Relaxed structures: Cmcm YSi(001) on Pnma NiGe(011)

3 cells of YSi(001) on 2 of NiGe(011), with [3-10] along [11-1]; the film is strained by +4.7% and +1.0% in the plane and −1.5% along its normal. The learned potential PET-MAD placed the film on the substrate, for up to three pairs of terminations. DFT then relaxed up to 6 Å on each side of the interface, with the rest of the substrate held and the rest of the film rigid, and the same atoms of each slab alone.

The interface (32 Ge, 32 Ni, 18 Si and 18 Y atoms), relaxed in r2SCAN+rVV10:
100
Lattice="5.3152 6.7163 0 -5.3152 6.7163 0 0 0 35.84" pbc="T T F"
Ge 0.947 3.306 7.074
Ge -3.603 6.663 7.073
Ge 1.712 6.663 7.073
Ge 0.947 10.022 7.074
Ni 0.027 5.309 7.92
Ni -2.683 8.667 7.921
Ni 2.632 8.667 7.921
Ni 0.027 12.026 7.92
Ni 0.077 1.305 8.137
Ni -2.732 4.663 8.137
Ni 2.583 4.663 8.137
Ni 0.077 8.021 8.137
Ge -1.007 3.294 8.844
Ge -1.648 6.652 8.842
Ge 3.667 6.652 8.842
Ge -1.007 10.011 8.844
Ge 1.048 4.875 9.949
Ge -3.706 8.231 9.95
Ge 1.609 8.231 9.95
Ge 1.048 11.591 9.949
Ni -0.058 0.111 10.714
Ni -2.6 3.469 10.713
Ni 2.715 3.469 10.713
Ni -0.058 6.827 10.714
Ni 0.016 2.932 11.041
Ni -2.671 6.29 11.043
Ni 2.644 6.29 11.043
Ni 0.016 9.649 11.041
Ge -1.026 4.886 11.87
Ge -1.631 8.245 11.869
Ge 3.684 8.245 11.869
Ge -1.026 11.602 11.87
Ge 1.71 3.179 12.845
Ge 0.997 6.519 12.839
Ge -4.25 6.583 12.824
Ge 1.62 9.919 12.841
Ni 0.012 1.826 13.63
Ni -2.632 5.168 13.712
Ni 2.67 5.155 13.7
Ni -0.022 8.48 13.695
Ni 0.067 4.548 13.938
Ni 0.056 11.366 13.935
Ni -2.618 7.954 14.026
Ni 2.544 7.963 13.961
Ge -1.641 3.191 14.691
Ge 4.252 6.606 14.655
Ge -0.98 6.49 14.882
Ge -1.455 9.929 14.897
Ge 1.062 1.387 15.766
Ge 1.596 4.851 15.841
Ge 0.875 8.17 15.931
Ge 1.559 11.368 15.851
Ni -0.03 3.375 16.457
Ni 2.676 6.816 16.517
Ni -2.646 6.638 16.567
Ni -0.028 12.812 16.64
Ni 2.642 9.433 16.731
Ni -2.7 9.556 16.779
Ni -0.013 6.198 17.125
Ni -0.07 10.081 17.142
Ge -0.876 1.413 17.513
Ge -1.661 4.563 17.706
Ge 3.572 5.038 17.858
Ge -1.442 8.077 18.104
Y 1.312 3.539 19.124
Y -3.962 5.853 19.108
Y 1.562 8.025 19.053
Si -0.656 5.98 19.42
Si -0.643 10.143 19.416
Si -0.861 1.342 19.831
Y 3.831 5.653 21.24
Si 0.873 5.834 21.239
Si 0.885 10.288 21.231
Si 0.959 1.335 21.289
Y -1.477 3.735 21.265
Y -1.441 8.068 21.267
Si -0.681 1.338 23.141
Y 1.619 8.058 23.135
Y 1.58 3.579 23.155
Y -3.732 5.818 23.156
Si -0.703 5.844 23.171
Si -0.696 10.271 23.17
Si 0.929 1.345 25.04
Si 0.929 5.823 25.04
Si 0.929 10.3 25.04
Y -1.345 3.579 25.063
Y 3.971 5.817 25.063
Y -1.344 8.056 25.063
Si -0.649 1.346 26.959
Y 1.638 3.583 26.973
Y -3.677 5.821 26.973
Si -0.649 5.823 26.959
Y 1.638 8.06 26.973
Si -0.649 10.301 26.959
Y -1.236 3.585 28.812
Y 4.079 5.824 28.812
Y -1.236 8.062 28.812
Si 0.784 1.344 28.881
Si 0.784 5.822 28.881
Si 0.784 10.299 28.881

The strained slab of Cmcm YSi(001) alone (18 Si and 18 Y atoms), relaxed in r2SCAN+rVV10:
36
Lattice="5.3152 6.7163 0 -5.3152 6.7163 0 0 0 23.04" pbc="T T F"
Si -0.559 1.342 6.7
Si -0.558 5.819 6.7
Si -0.559 10.297 6.7
Y 1.452 3.58 6.78
Y -3.864 5.819 6.78
Y 1.453 8.058 6.78
Si 0.835 1.341 8.647
Y -1.421 3.58 8.632
Si 0.835 5.819 8.647
Y 3.894 5.818 8.632
Y -1.421 8.057 8.632
Si 0.835 10.296 8.647
Y 1.571 3.58 10.534
Y -3.745 5.819 10.534
Y 1.57 8.058 10.534
Si -0.726 1.34 10.575
Si -0.725 5.817 10.575
Si -0.726 10.295 10.575
Si 0.9 1.343 12.447
Si 0.9 5.82 12.447
Si 0.9 10.298 12.447
Y -1.373 3.576 12.471
Y 3.942 5.815 12.471
Y -1.373 8.054 12.471
Si -0.677 1.344 14.366
Y 1.609 3.58 14.38
Y -3.706 5.819 14.38
Si -0.677 5.821 14.366
Y 1.609 8.058 14.38
Si -0.677 10.299 14.366
Y -1.265 3.583 16.219
Y 4.05 5.821 16.219
Y -1.265 8.06 16.219
Si 0.755 1.342 16.289
Si 0.756 5.82 16.289
Si 0.756 10.297 16.289
